Relaxed surfaces of SmRuGe (I4/mmm)

Miller indices refer to the conventional cell with roughly a = 4.3 Å, c = 13.7 Å. A slab's termination, or an adsorbate's site, needn't be the most stable one. Unless it was free, the lattice is the bulk crystal's, which may come from another functional.

A (001) slab (4 Ge, 4 Ru and 4 Sm atoms), relaxed in r2SCAN:
12
Lattice="4.2483 0 0 0 4.2483 0 0 0 26.3692" pbc="T T F"
Sm 0 0 7.776
Ge 2.124 2.124 8.267
Ru 2.124 0 9.748
Ru 0 2.124 9.748
Ge 2.124 2.124 11.226
Sm 0 0 11.768
Sm 2.124 2.124 14.601
Ge 0 0 15.143
Ru 2.124 0 16.621
Ru 0 2.124 16.621
Ge 0 0 18.102
Sm 2.124 2.124 18.593
